Relaxed point defects in CdAl2O4 (Fd-3m)

Each is one defect in a periodic cell, named by the atoms that it adds and removes. Nearby atoms may have rearranged, and its site needn't be the most stable one. Unless it was free, the lattice is the bulk crystal's, which may come from another functional.

Cd in place of one O atom (Al24Cd13O47, charge -3, atomic moments summing to 0.5 μB), loosely relaxed in r2SCAN:
84
Lattice="-8.3763 -4.1882 4.1882 -4.1882 4.1882 8.3763 -4.1882 8.3763 -4.1882" pbc="T T T"
O -6.028 6.444 -2.106
Al -4.072 6.447 -2.092
Al -6.286 8.37 -2.052
Al -6.121 6.113 -0.276
O -4.315 6.399 -0.265
O -10.116 4.128 -0.239
Al -8.212 4.099 -0.175
O -7.937 5.934 -0.169
O -6.206 8.089 -0.154
O -6.255 4.183 -0.068
Al -2.137 2.091 -0.039
O -4.016 1.895 0.217
Cd -11.738 5.001 0.817
Cd -7.337 1.094 1.081
Cd -7.63 9.104 1.257
O -6.045 5.959 1.602
O -7.915 4.284 1.709
Al -7.846 6.158 1.694
Al -6.057 4.134 1.887
O -4.015 0.141 2.005
O -2.219 1.937 1.957
O -10.511 2.059 2.041
Al -10.487 0.135 2.071
O -8.626 -0.169 2.184
Al -4.109 2.056 2.165
O -6.022 2.302 2.18
O -4.203 3.954 2.271
Cd -10.271 6.502 2.331
O -12.785 4.135 2.447
O -9.354 9.184 3.03
Cd -9.546 3.744 3.064
Cd -5.267 -1.054 3.413
O -7.802 6.834 3.357
Cd -5.518 7.134 3.378
O -8.625 -1.879 3.949
O -10.38 -0.161 3.949
O -6.086 4.161 3.882
Al -6.436 2.334 4.011
Al -8.52 0.178 4.054
O -6.648 0.465 4.112
O -4.386 2.264 4.085
O -8.441 2.146 4.159
Al -4.14 4.151 4.205
Al -8.386 8.295 4.266
Al -12.751 4.066 4.37
O -6.508 8.775 4.386
O -12.551 5.933 4.593
O -8.008 10.984 4.552
Al -10.695 5.848 4.739
O -10.915 4.008 4.768
O -9.947 7.46 4.827
Cd -7.643 5.273 5.029
Cd -11.325 9.191 5.02
Cd -11.492 1.104 5.23
O -8.404 0.432 5.941
O -6.711 2.317 5.858
Al -6.481 0.501 5.982
O -4.016 4.354 6.128
O -8.151 8.735 6.09
Al -8.551 2.282 6.175
O -12.695 4.197 6.343
O -12.687 8.06 6.333
Al -14.624 8.328 6.277
Al -12.782 6.117 6.425
O -6.219 6.432 6.36
O -14.636 6.42 6.494
O -10.382 2.194 6.638
Al -10.725 4.006 6.603
O -8.707 4.084 6.565
O -10.9 5.813 6.557
Cd -9.247 7.136 7.063
Cd -9.161 -1.087 7.305
Cd -5.3 3.08 7.291
O -8.471 2.225 8.234
O -12.798 6.436 8.26
O -10.311 3.886 8.436
Al -10.404 2 8.516
Al -8.375 4.144 8.467
Al -14.65 6.433 8.459
O -10.567 0.103 8.571
O -12.359 1.882 8.579
O -6.451 4.371 8.568
O -10.61 1.898 10.382
Al -12.611 2.073 10.45

Cd in place of one Al atom (Al23Cd13O48, charge -1), relaxed in r2SCAN:
84
Lattice="-8.3763 -4.1882 4.1882 -4.1882 4.1882 8.3763 -4.1882 8.3763 -4.1882" pbc="T T T"
Al -6.292 8.383 -2.071
Al -4.107 6.371 -2.003
O -6.077 6.466 -1.92
O -10.202 4.075 -0.211
Al -8.305 4.188 -0.07
O -4.387 6.505 -0.088
O -6.177 8.201 -0.143
Al -2.09 2.097 0.001
Al -6.28 6.282 0
O -6.383 4.363 0.142
O -8.173 6.06 0.087
O -4.014 1.923 0.166
Cd -7.343 1.05 1.046
Cd -11.6 5.091 0.962
Cd -7.353 9.439 1.117
O -8.164 4.302 1.828
O -4.021 0.169 1.919
O -2.275 1.926 1.927
O -6.484 6.099 1.92
O -10.537 2.042 2.027
Al -8.454 6.194 2.003
O -8.685 8.052 1.97
Al -4.186 2.094 2.094
Al -6.269 4.182 2.07
Al -10.394 0.099 2.168
O -10.4 6.335 2.162
O -8.495 -0.171 2.311
O -6.098 2.262 2.261
O -4.352 4.019 2.268
O -12.773 4.075 2.36
Cd -5.233 -1.05 3.156
Cd -9.336 3.286 3.226
Cd -5.304 7.314 3.166
O -8.692 6.128 3.87
O -10.593 8.052 3.877
O -8.558 -1.949 4.004
O -4.359 2.264 4.022
O -6.112 4.019 4.017
O -10.251 -0.171 4.067
Al -10.56 6.195 4.109
Al -8.374 0 4.188
Al -6.282 2.091 4.186
Al -4.189 4.188 4.191
Cd -8.374 8.376 4.188
O -6.497 0.171 4.309
Al -12.632 4.188 4.258
O -8.19 1.949 4.372
O -10.734 4.303 4.399
O -12.475 6.06 4.389
O -6.155 8.701 4.499
O -8.056 10.625 4.506
Cd -11.517 1.05 5.22
Cd -7.327 5.277 5.235
Cd -11.445 9.44 5.21
O -8.253 0.171 6.066
O -6.449 1.885 6.113
O -4.015 4.356 6.114
O -10.643 6.099 6.078
Al -6.353 -0.098 6.208
O -12.419 4.364 6.179
Al -8.376 2.091 6.28
Al -10.492 4.182 6.294
Al -12.562 6.283 6.282
Al -14.633 8.383 6.27
O -12.706 8.202 6.385
O -8.062 8.701 6.407
O -10.301 2.262 6.465
O -8.545 4.019 6.45
O -14.482 6.465 6.486
O -6.11 6.492 6.451
Cd -9.406 -1.05 7.33
Cd -5.232 3.098 7.33
Cd -9.396 7.313 7.259
O -8.54 2.265 8.203
O -10.294 4.019 8.211
O -12.65 6.505 8.175
Al -10.469 2.094 8.376
Al -8.372 4.188 8.373
O -10.643 0.169 8.541
O -12.397 1.923 8.548
O -6.448 4.357 8.547
Al -14.566 6.37 8.455
O -10.635 1.926 10.287
Al -12.561 2.097 10.472

Cd in place of one Al atom (Al23Cd13O48, charge -2, atomic moments summing to 0.6 μB), relaxed in r2SCAN:
84
Lattice="-8.3763 -4.1882 4.1882 -4.1882 4.1882 8.3763 -4.1882 8.3763 -4.1882" pbc="T T T"
Al -6.294 8.385 -2.066
Al -4.099 6.383 -1.993
O -6.072 6.475 -1.912
O -10.187 4.085 -0.216
Al -8.293 4.188 -0.082
O -4.392 6.511 -0.077
O -6.188 8.205 -0.137
Al -2.089 2.098 0.001
Al -6.28 6.282 0
O -6.373 4.36 0.137
O -8.168 6.054 0.077
O -4.014 1.925 0.166
Cd -7.344 1.049 1.041
Cd -11.612 5.068 0.95
Cd -7.363 9.436 1.145
O -8.158 4.291 1.813
O -4.021 0.171 1.916
O -2.275 1.928 1.927
O -6.488 6.089 1.912
O -10.521 2.057 2.042
Al -8.462 6.182 1.994
O -8.705 8.03 1.951
Al -4.186 2.094 2.094
Al -6.267 4.18 2.065
O -10.416 6.319 2.146
Al -10.386 0.109 2.176
O -8.488 -0.169 2.316
O -6.097 2.26 2.26
O -4.351 4.017 2.271
O -12.779 4.085 2.375
Cd -5.228 -1.048 3.157
Cd -9.325 3.309 3.238
Cd -5.331 7.317 3.177
O -8.711 6.103 3.851
O -10.611 8.029 3.857
O -8.555 -1.948 4.007
O -4.358 2.263 4.021
O -6.113 4.017 4.015
O -10.246 -0.169 4.075
Al -10.569 6.181 4.101
Al -8.374 0 4.188
Al -6.283 2.091 4.186
Al -4.192 4.188 4.193
Cd -8.374 8.376 4.189
O -6.503 0.17 4.301
Al -12.644 4.188 4.27
O -8.193 1.948 4.369
O -10.75 4.291 4.404
O -12.485 6.054 4.394
O -8.037 10.65 4.525
Cd -11.521 1.049 5.218
Cd -7.331 5.294 5.231
Cd -11.417 9.436 5.2
O -8.261 0.17 6.059
O -6.457 1.878 6.105
O -4.012 4.359 6.115
O -10.65 6.089 6.074
Al -6.363 -0.109 6.2
O -12.425 4.359 6.19
Al -8.376 2.091 6.279
Al -10.497 4.18 6.295
Al -12.563 6.282 6.282
Al -14.627 8.385 6.269
O -8.548 4.017 6.449
O -12.699 8.205 6.375
O -8.044 8.723 6.425
O -10.302 2.26 6.465
O -14.475 6.475 6.49
O -6.103 6.498 6.458
Cd -9.385 7.317 7.231
Cd -9.405 -1.049 7.334
Cd -5.229 3.083 7.333
O -8.541 2.263 8.204
O -10.291 4.017 8.211
O -12.639 6.511 8.17
Al -10.468 2.094 8.376
Al -8.368 4.188 8.37
O -10.646 0.171 8.541
O -12.395 1.926 8.549
O -6.447 4.359 8.549
Al -14.556 6.383 8.463
O -14.513 4.535 8.707
O -10.635 1.929 10.287
Al -12.561 2.098 10.474

Al in place of one O atom (Al25Cd12O47, charge +1), loosely relaxed in r2SCAN:
84
Lattice="-8.3763 -4.1882 4.1882 -4.1882 4.1882 8.3763 -4.1882 8.3763 -4.1882" pbc="T T T"
Al -4.182 6.284 -2.156
Al -6.274 8.329 -2.141
O -6.1 6.412 -1.988
O -4.384 6.46 -0.255
O -6.119 8.164 -0.211
O -10.309 4.033 -0.086
Al -6.265 6.266 -0.05
Al -2.06 2.026 0.021
Al -8.357 4.159 0.015
O -4.039 1.878 0.155
O -6.413 4.365 0.162
O -8.154 6.082 0.173
Cd -7.254 9.464 0.993
Cd -7.3 1.024 1.07
Cd -11.164 5.499 1.351
O -4.079 0.088 1.889
O -2.363 1.747 1.896
O -10.653 1.875 1.922
O -8.131 4.338 1.93
O -6.393 6.121 1.904
Al -8.247 6.221 2.048
Al -10.441 -0.038 2.111
Al -4.222 1.99 2.069
Al -6.206 4.198 2.066
O -6.086 2.303 2.233
O -12.701 4.008 2.179
O -8.567 8.16 2.248
O -8.531 -0.174 2.286
O -4.27 4.026 2.266
Cd -9.42 3.132 3.085
Al -12.227 7.26 3.054
Cd -5.142 7.288 3.146
Cd -5.209 -1.087 3.189
O -10.623 7.953 3.781
O -10.285 -0.187 4.029
O -4.362 2.282 4.019
O -6.091 4.074 3.982
O -8.588 6.431 3.958
O -8.489 -1.946 4.071
Al -6.274 2.179 4.13
Al -12.587 4.172 4.119
Al -8.336 -0.013 4.155
Al -8.198 8.325 4.169
O -6.372 0.278 4.283
O -8.194 1.952 4.346
Al -4.211 4.208 4.295
O -8.191 10.19 4.319
O -10.633 4.283 4.394
O -12.379 6.084 4.379
Al -10.371 6.106 4.355
O -6.38 8.497 4.363
Cd -11.538 1.146 5.109
Cd -11.528 9.375 5.218
Cd -7.305 5.229 5.265
O -8.21 8.479 6.044
O -7.98 0.252 6.052
Al -6.123 0.264 6.116
O -6.38 2.069 6.062
O -12.41 4.358 6.084
O -4.048 4.381 6.185
O -10.627 6.071 6.161
Al -8.356 2.155 6.264
Al -10.501 4.125 6.329
Al -12.584 6.267 6.325
O -8.578 4.022 6.435
Al -14.676 8.385 6.382
O -10.309 2.228 6.471
O -14.494 6.438 6.521
O -6.097 6.438 6.484
O -12.719 8.182 6.5
Cd -10.286 -0.519 6.816
Cd -5.166 3.166 7.427
Cd -9.39 7.323 7.352
O -8.53 2.246 8.181
O -10.317 3.971 8.215
O -12.72 6.436 8.241
Al -8.389 4.159 8.373
Al -14.63 6.282 8.407
Al -10.464 2.072 8.462
O -6.498 4.31 8.513
O -12.387 1.922 8.615
O -10.693 0.183 8.747
O -10.641 1.937 10.371
Al -12.539 2.082 10.552

Al in place of one O atom (Al25Cd12O47, charge +3), loosely relaxed in r2SCAN:
84
Lattice="-8.3763 -4.1882 4.1882 -4.1882 4.1882 8.3763 -4.1882 8.3763 -4.1882" pbc="T T T"
Al -4.184 6.291 -2.177
Al -6.258 8.347 -2.144
O -6.102 6.415 -2.009
O -4.397 6.495 -0.291
O -6.14 8.166 -0.232
O -10.278 4.035 -0.1
Al -6.271 6.269 -0.074
Al -2.061 2.033 -0.002
Al -8.339 4.167 0.007
O -4.014 1.907 0.195
O -6.417 4.363 0.169
O -8.165 6.102 0.192
Cd -7.239 9.455 1.007
Cd -7.323 1.04 1.068
Cd -11.176 5.409 1.239
O -4.02 0.151 1.922
O -10.651 1.886 1.928
O -2.21 1.859 1.919
O -6.329 6.109 1.9
O -8.145 4.368 1.953
Al -10.434 -0.025 2.116
Al -4.216 2.019 2.097
Al -6.215 4.183 2.079
Al -8.14 6.24 2.056
O -12.713 4.025 2.162
O -8.534 -0.169 2.304
O -6.096 2.282 2.267
O -4.266 4.01 2.282
O -8.554 8.14 2.264
Al -12.072 7.023 2.919
Cd -9.406 3.116 3.112
Cd -5.103 7.303 3.148
Cd -5.203 -1.045 3.178
O -10.663 7.887 3.735
O -4.369 2.268 4.047
O -6.096 4.041 4.01
O -8.544 6.44 3.951
O -8.503 -1.952 4.068
O -10.299 -0.19 4.088
Al -12.619 4.196 4.103
Al -8.368 -0.03 4.158
Al -6.296 2.146 4.16
Al -8.13 8.338 4.172
Al -4.214 4.196 4.3
O -12.589 6.133 4.301
O -8.182 10.196 4.305
O -6.437 0.213 4.381
O -8.216 1.905 4.406
O -10.647 4.34 4.365
Al -10.273 6.117 4.397
O -6.336 8.513 4.366
Cd -11.619 1.173 5.08
Cd -11.505 9.368 5.19
Cd -7.285 5.218 5.29
O -12.41 4.38 6.046
O -8.195 8.475 6.041
O -8.263 0.09 6.147
O -6.473 1.979 6.146
O -10.669 6.114 6.135
Al -6.102 0.224 6.168
O -4.006 4.36 6.166
Al -8.398 2.164 6.296
Al -10.526 4.14 6.328
Al -12.61 6.293 6.299
O -8.61 4.034 6.435
Al -14.644 8.387 6.359
O -10.33 2.189 6.478
O -14.496 6.458 6.516
O -6.093 6.45 6.486
O -12.714 8.201 6.476
Cd -10.307 -0.404 6.756
Cd -5.182 3.169 7.405
Cd -9.388 7.319 7.357
O -8.543 2.256 8.196
O -10.323 3.987 8.215
O -12.714 6.452 8.222
Al -8.387 4.183 8.386
Al -14.611 6.286 8.405
Al -10.464 2.104 8.482
O -6.49 4.336 8.519
O -12.375 1.903 8.617
O -10.601 0.183 8.674
O -10.626 1.934 10.37
Al -12.532 2.081 10.544

Al in place of one O atom (Al25Cd12O47, charge +5), loosely relaxed in r2SCAN:
84
Lattice="-8.3763 -4.1882 4.1882 -4.1882 4.1882 8.3763 -4.1882 8.3763 -4.1882" pbc="T T T"
Al -4.145 6.308 -2.143
Al -6.249 8.403 -2.093
O -6.013 6.529 -1.916
O -4.379 6.562 -0.251
O -10.221 4.04 -0.154
O -6.119 8.257 -0.169
Al -2.091 1.993 -0.055
Al -8.318 4.187 0.041
Al -6.242 6.351 0.003
O -4.018 1.861 0.141
O -6.42 4.413 0.19
O -8.17 6.154 0.217
Cd -7.285 0.973 1.028
Cd -11.478 5.23 1.01
Cd -7.327 9.459 1.074
O -4.016 0.098 1.892
O -2.267 1.845 1.887
O -10.634 1.874 1.921
O -6.325 6.14 1.945
O -8.193 4.42 1.954
Al -4.245 1.966 2.051
Al -6.262 4.177 2.061
Al -8.111 6.291 2.085
O -8.53 -0.245 2.225
O -6.125 2.255 2.242
O -4.31 3.995 2.249
O -12.673 4.088 2.247
O -8.696 8.137 2.261
Cd -9.403 3.121 3.122
Cd -5.239 -1.05 3.161
Cd -5.052 7.283 3.218
Al -12.525 7.833 3.83
O -8.698 6.452 3.914
O -10.692 8.017 3.884
O -8.505 -1.973 3.987
O -10.302 -0.245 4.044
O -4.409 2.232 3.999
O -6.211 4.009 3.979
Al -8.382 -0.076 4.103
Al -6.345 2.083 4.128
Al -4.413 4.118 4.205
Al -12.595 4.251 4.154
Al -8.242 8.371 4.175
O -10.643 4.377 4.344
O -12.401 6.177 4.324
O -6.404 8.483 4.325
O -8.185 10.253 4.315
O -6.506 0.106 4.421
O -8.253 1.812 4.37
Al -10.439 6.187 4.47
Cd -11.606 1.193 5.005
Cd -7.395 5.279 5.218
Cd -11.508 9.633 5.437
O -3.872 4.23 5.991
O -8.208 8.494 6.046
O -6.485 2.003 6.072
O -12.375 4.358 6.085
Al -6.277 0.237 6.24
Al -8.376 2.17 6.235
O -10.639 6.066 6.236
Al -6.251 8.316 6.249
O -8.223 0.026 6.293
Al -10.483 4.127 6.317
Al -14.538 8.323 6.304
O -10.273 2.123 6.445
O -8.593 4.011 6.396
Al -12.545 6.219 6.426
O -6.053 6.379 6.411
O -14.429 6.424 6.499
O -12.589 8.148 6.478
Cd -10.429 -0.398 6.586
Cd -5.166 3.176 7.305
Cd -9.39 7.363 7.389
O -8.429 2.245 8.142
O -10.276 3.915 8.197
Al -8.343 4.163 8.344
O -12.709 6.447 8.286
Al -10.344 2.058 8.415
Al -14.605 6.258 8.399
O -12.234 1.718 8.484
O -6.43 4.315 8.517
O -9.918 0.114 8.597
O -10.574 1.852 10.295
Al -12.484 2.021 10.436

Al in place of one O atom (Al25Cd12O47, charge -1, atomic moments summing to 1 μB), loosely relaxed in r2SCAN:
84
Lattice="-8.3763 -4.1882 4.1882 -4.1882 4.1882 8.3763 -4.1882 8.3763 -4.1882" pbc="T T T"
Al -4.182 6.291 -2.067
Al -6.286 8.367 -2.022
O -6.085 6.452 -1.92
O -10.211 3.992 -0.193
O -4.331 6.442 -0.142
O -6.095 8.183 -0.113
Al -2.121 2.137 -0.02
Al -8.277 4.173 0.004
Al -6.208 6.261 -0.012
O -6.307 4.358 0.143
O -8.056 6.064 0.122
O -3.984 1.888 0.212
Cd -12.105 4.704 0.456
Cd -7.292 1.096 1.112
Cd -7.315 9.419 1.074
O -10.648 1.938 1.913
O -7.98 4.254 1.881
Al -10.672 6.034 1.889
O -6.354 6.103 1.932
O -3.998 0.129 1.995
O -2.241 1.924 1.958
Al -4.123 2.076 2.145
Al -6.14 4.18 2.05
Al -8.211 6.217 2.112
O -8.612 -0.136 2.182
O -6.004 2.298 2.23
O -8.593 8.205 2.241
O -4.254 4.014 2.288
O -12.755 3.991 2.351
Cd -9.552 3.411 3.01
Cd -5.275 -1.088 3.325
Cd -5.24 7.305 3.256
O -8.637 -1.825 3.924
O -10.38 -0.136 3.95
O -6.042 4.052 4.002
O -10.32 8.205 3.969
Al -8.452 0.12 4.109
Al -6.336 2.182 4.101
O -4.343 2.275 4.052
O -8.505 6.509 4.056
O -6.562 0.349 4.184
Al -4.112 4.167 4.199
Al -8.411 8.401 4.151
O -8.298 2.101 4.263
Al -12.557 4.173 4.285
O -6.498 8.596 4.322
O -8.214 10.384 4.347
Al -10.45 6.217 4.35
O -12.44 6.064 4.505
O -10.68 4.254 4.581
Cd -7.345 5.171 5.216
Cd -11.487 9.419 5.246
Cd -11.449 1.096 5.269
O -8.377 0.349 5.999
O -6.541 1.972 6.02
O -8.239 8.596 6.063
Al -6.384 0.117 6.177
Al -8.461 2.182 6.225
O -3.987 4.362 6.168
O -10.629 6.103 6.207
Al -6.324 8.402 6.238
O -12.419 4.358 6.254
Al -14.584 8.367 6.276
Al -10.511 4.181 6.42
Al -12.573 6.261 6.353
O -6.166 6.474 6.395
O -8.559 4.052 6.519
O -14.481 6.452 6.476
O -12.675 8.183 6.466
O -10.331 2.298 6.558
Cd -5.328 3.074 7.234
Cd -9.236 -1.088 7.287
Cd -9.305 7.305 7.321
O -8.509 2.275 8.218
O -12.703 6.442 8.23
O -10.273 4.015 8.307
Al -10.416 2.076 8.438
Al -8.362 4.167 8.449
Al -14.628 6.291 8.379
O -10.566 0.13 8.564
O -12.349 1.888 8.578
O -6.394 4.362 8.574
O -10.603 1.924 10.32
Al -12.581 2.138 10.44

Al in place of one O atom (Al25Cd12O47, charge -3), loosely relaxed in r2SCAN:
84
Lattice="-8.3763 -4.1882 4.1882 -4.1882 4.1882 8.3763 -4.1882 8.3763 -4.1882" pbc="T T T"
Al -4.155 6.352 -2.106
O -6.093 6.447 -2.025
O -4.377 6.421 -0.239
O -6.116 8.152 -0.237
O -10.364 4.068 -0.088
Al -8.362 4.123 -0.081
Al -6.251 6.202 -0.134
Al -2.04 2.061 0.005
O -6.357 4.281 -0.035
O -8.119 5.978 0.106
O -3.976 1.932 0.169
Cd -7.382 9.345 1.026
Cd -7.422 1.11 1.139
Al -9.616 8.332 1.327
Cd -11.215 5.682 1.375
O -8.018 4.145 1.729
O -6.262 5.954 1.747
O -3.978 0.198 1.9
O -2.207 1.927 1.929
Al -6.108 4.125 1.879
Al -2.034 0.006 2.029
O -10.646 1.996 1.95
Al -10.438 0.021 2.147
Al -4.115 2.113 2.094
O -6.023 2.298 2.149
Al -8.103 5.986 2.094
O -4.232 4.016 2.161
O -12.675 4.067 2.22
O -8.587 -0.205 2.269
O -7.99 7.678 2.701
Al -11.196 8.286 3.005
Cd -5.158 -1.041 3.143
Cd -9.53 3.408 3.052
Cd -5.44 7.203 3.232
O -8.868 5.52 3.721
O -6.076 4.191 3.783
O -10.319 -0.205 3.998
Al -6.394 2.299 4.047
O -4.369 2.397 3.97
O -8.51 -1.911 4.073
O -6.58 0.419 4.088
Al -8.427 0.094 4.159
O -8.41 2.017 4.177
Al -12.668 4.117 4.224
Al -4.189 4.228 4.17
Al -8.258 8.417 4.32
O -8.21 10.268 4.374
O -12.487 5.97 4.473
Al -10.496 5.972 4.475
O -9.915 7.688 4.533
O -6.365 8.601 4.495
O -10.858 4.135 4.567
Cd -11.444 1.118 5.163
Cd -11.569 9.357 5.204
Cd -7.324 5.1 5.26
O -6.784 2.663 5.788
O -8.466 0.408 6.004
Al -8.52 2.283 6.194
O -12.61 4.278 6.238
O -4.081 4.347 6.163
O -8.101 8.582 6.2
O -10.826 5.955 6.312
Al -12.718 6.199 6.337
Al -10.697 4.119 6.476
O -8.793 4.184 6.51
O -14.608 6.445 6.496
O -6.133 6.409 6.451
O -12.823 8.155 6.468
O -10.424 2.29 6.563
Cd -9.354 7.2 7.156
Cd -5.33 2.905 7.256
Cd -9.422 -1.032 7.42
O -8.61 2.394 8.218
O -12.816 6.428 8.21
O -10.418 4.014 8.352
Al -8.41 4.228 8.394
Al -14.687 6.35 8.435
Al -10.49 2.109 8.466
O -6.419 4.348 8.503
O -10.682 0.194 8.603
O -12.416 1.932 8.605
O -10.657 1.923 10.373
Al -10.557 0 10.549
Al -12.58 2.059 10.542

Al in place of one O atom (Al25Cd12O47, charge +2, atomic moments summing to 0.6 μB), loosely relaxed in r2SCAN:
84
Lattice="-8.3763 -4.1882 4.1882 -4.1882 4.1882 8.3763 -4.1882 8.3763 -4.1882" pbc="T T T"
Al -4.187 6.292 -2.167
Al -6.266 8.342 -2.142
O -6.106 6.415 -1.998
O -4.398 6.473 -0.269
O -6.131 8.169 -0.219
O -10.298 4.036 -0.094
Al -6.277 6.272 -0.062
Al -2.058 2.025 0.002
Al -8.35 4.165 0.011
O -4.03 1.89 0.164
O -6.415 4.366 0.167
O -8.164 6.093 0.178
Cd -7.258 9.452 1.01
Cd -7.307 1.034 1.068
Cd -11.161 5.462 1.305
O -4.052 0.121 1.903
O -2.313 1.803 1.896
O -10.654 1.88 1.929
O -8.137 4.35 1.94
O -6.379 6.12 1.906
Al -10.436 -0.03 2.115
Al -4.217 2.008 2.077
Al -6.214 4.195 2.074
Al -8.219 6.23 2.052
O -6.087 2.295 2.248
O -12.708 4.014 2.174
O -8.533 -0.169 2.289
O -4.26 4.023 2.272
O -8.576 8.157 2.266
Al -12.19 7.127 2.991
Cd -9.416 3.129 3.096
Cd -5.209 -1.06 3.184
Cd -5.13 7.283 3.152
O -10.674 7.911 3.754
O -4.36 2.276 4.029
O -6.088 4.063 3.996
O -8.579 6.441 3.966
O -8.494 -1.949 4.061
O -10.284 -0.19 4.069
Al -8.344 -0.014 4.148
Al -6.279 2.166 4.147
Al -12.603 4.176 4.121
Al -8.163 8.334 4.174
O -6.408 0.247 4.337
Al -4.204 4.2 4.286
O -8.188 10.195 4.313
O -8.197 1.942 4.365
O -10.638 4.3 4.389
O -12.453 6.085 4.378
Al -10.344 6.11 4.379
O -6.36 8.506 4.365
Cd -11.579 1.161 5.093
Cd -11.513 9.367 5.204
Cd -7.301 5.229 5.269
O -8.202 8.48 6.046
O -8.119 0.214 6.098
O -6.42 2.028 6.105
O -12.404 4.352 6.082
Al -6.143 0.239 6.156
O -4.011 4.362 6.159
O -10.644 6.085 6.158
Al -8.366 2.168 6.276
Al -10.51 4.126 6.329
Al -12.593 6.27 6.324
O -8.591 4.029 6.433
Al -14.649 8.381 6.364
O -10.309 2.192 6.475
O -14.491 6.443 6.516
O -6.094 6.445 6.479
O -12.713 8.187 6.489
Cd -10.269 -0.462 6.763
Cd -5.163 3.172 7.41
Cd -9.393 7.324 7.352
O -8.53 2.254 8.188
O -10.319 3.976 8.215
O -12.719 6.444 8.239
Al -8.385 4.169 8.378
Al -14.622 6.29 8.407
Al -10.455 2.089 8.471
O -6.491 4.322 8.511
O -12.372 1.909 8.615
O -10.622 0.186 8.691
O -10.626 1.933 10.366
Al -12.529 2.078 10.546

Al in place of one O atom (Al25Cd12O47, charge +4, atomic moments summing to 0.5 μB), loosely relaxed in r2SCAN:
84
Lattice="-8.3763 -4.1882 4.1882 -4.1882 4.1882 8.3763 -4.1882 8.3763 -4.1882" pbc="T T T"
Al -4.132 6.343 -2.156
Al -6.218 8.403 -2.113
O -6.005 6.532 -1.925
O -4.38 6.564 -0.255
O -6.118 8.258 -0.184
O -10.257 4.057 -0.135
Al -2.058 1.975 -0.049
Al -8.337 4.185 0.031
Al -6.249 6.346 -0.003
O -4.016 1.862 0.134
O -6.413 4.403 0.177
O -8.154 6.141 0.183
Cd -7.299 0.974 1.03
Cd -7.324 9.454 1.072
Cd -11.248 5.464 1.253
O -4.019 0.096 1.89
O -2.273 1.84 1.884
O -10.623 1.872 1.928
O -8.179 4.393 1.938
O -6.375 6.138 1.94
Al -4.248 1.961 2.044
Al -6.274 4.177 2.051
Al -8.202 6.277 2.067
O -8.526 -0.258 2.231
O -6.125 2.249 2.238
O -4.316 4.005 2.242
O -12.652 4.104 2.204
O -8.671 8.16 2.276
Cd -9.401 3.13 3.123
Cd -5.244 -1.057 3.163
Cd -5.077 7.27 3.197
Al -12.532 7.838 3.84
O -8.674 6.464 3.942
O -10.705 8.038 3.913
O -8.48 -2.012 4.018
O -4.403 2.234 3.991
O -6.212 4 3.981
O -10.294 -0.255 4.051
Al -8.378 -0.099 4.103
Al -6.347 2.07 4.134
Al -12.597 4.252 4.125
Al -4.413 4.119 4.2
Al -8.227 8.368 4.18
O -12.428 6.176 4.328
O -6.389 8.492 4.333
O -8.178 10.246 4.317
O -6.51 0.127 4.394
O -8.262 1.81 4.373
O -10.652 4.357 4.356
Al -10.445 6.18 4.394
Cd -11.601 1.197 4.987
Cd -7.393 5.276 5.225
Cd -11.497 9.631 5.44
O -3.883 4.226 5.985
O -6.479 1.96 6.08
O -12.387 4.357 6.082
O -8.194 8.499 6.057
Al -6.279 0.156 6.231
Al -8.373 2.144 6.243
O -10.643 6.067 6.191
Al -6.247 8.314 6.25
O -8.243 0.055 6.305
Al -10.489 4.129 6.303
Al -14.557 8.331 6.334
O -10.283 2.122 6.446
O -8.591 3.995 6.397
Al -12.551 6.219 6.406
O -6.048 6.372 6.419
O -14.438 6.429 6.5
O -12.604 8.152 6.473
Cd -10.434 -0.405 6.589
Cd -5.162 3.16 7.308
Cd -9.398 7.348 7.362
O -8.443 2.245 8.154
O -10.286 3.923 8.189
Al -8.347 4.161 8.343
O -12.71 6.448 8.273
Al -10.358 2.059 8.412
Al -14.613 6.291 8.405
O -12.249 1.723 8.485
O -6.442 4.303 8.506
O -9.934 0.114 8.6
O -10.579 1.856 10.289
Al -12.481 2.002 10.473
